Relaxed structures: Sc2BiO4Cl

One point defect at a time was put into Sc2BiO4Cl: Cl vacancy; Bi vacancy; Li interstitial. The perfect cell has 32 atoms. Its lattice was held, and the atoms relaxed.

A neutral Cl vacancy in Sc2BiO4Cl (P4/mmm), 32-atom cell, spin-polarized, relaxed in PBEsol (VASP):
{"group": "I4/mmm", "cell": {"a": 7.78, "c": 18.488}, "sites": [["Bi", "8f", 0.25, 0.25, 0.25], ["Cl", "2b", 0, 0, 0.5], ["Cl", "4c", 0, 0.5, 0], ["O", "16n", 0, 0.2502, 0.1684], ["O", "16n", 0, 0.2502, 0.3302], ["Sc", "4e", 0, 0, 0.1339], ["Sc", "4e", 0, 0, 0.3656], ["Sc", "8g", 0, 0.5, 0.1337]]}

A neutral Bi vacancy in Sc2BiO4Cl (P4/mmm), 32-atom cell, relaxed in PBEsol (VASP):
{"group": "I4/mmm", "cell": {"a": 7.78, "c": 18.488}, "sites": [["Bi", "2a", 0, 0, 0], ["Bi", "4c", 0, 0.5, 0], ["Cl", "8f", 0.25, 0.25, 0.25], ["O", "16n", 0, 0.2357, 0.0717], ["O", "16n", 0, 0.2727, 0.4132], ["Sc", "16m", 0.2444, 0.2444, 0.3854]]}

A neutral Li interstitial in Sc2BiO4Cl (P4/mmm), 32-atom cell, spin-polarized, relaxed in PBEsol (VASP):
33
Lattice="0 7.7802 0 -7.7802 0 0 3.8901 3.8901 9.2441" pbc="T T T"
Sc -3.883 3.865 2.413
Sc -0.025 3.876 2.414
Sc -3.865 7.676 2.414
Sc -0.007 7.688 2.413
O -3.897 5.774 3.033
O 0.007 5.778 3.033
O -3.889 1.884 3.101
O -0.001 1.889 3.101
O -5.84 3.785 3.062
O -1.949 3.79 3.055
O -5.83 7.767 3.062
O -1.941 7.763 3.055
Bi -5.835 1.886 4.302
Bi -1.945 9.666 4.535
Bi -1.945 5.776 4.571
Bi 1.945 5.776 4.727
O -1.938 3.839 6.025
O -3.871 5.783 6.018
O -0.019 5.769 6.018
O -1.952 7.713 6.025
O 1.947 3.861 6.245
O 1.943 7.692 6.245
O -3.96 9.67 6.373
O 0.07 9.663 6.373
Sc -0.039 3.847 6.765
Sc -3.833 3.861 6.751
Sc -3.851 7.705 6.765
Sc -0.057 7.691 6.751
Li 1.945 9.666 7.015
Cl -3.509 4.135 9.208
Cl -0.381 7.418 9.208
Cl 3.469 7.98 9.215
Cl 0.421 11.353 9.215
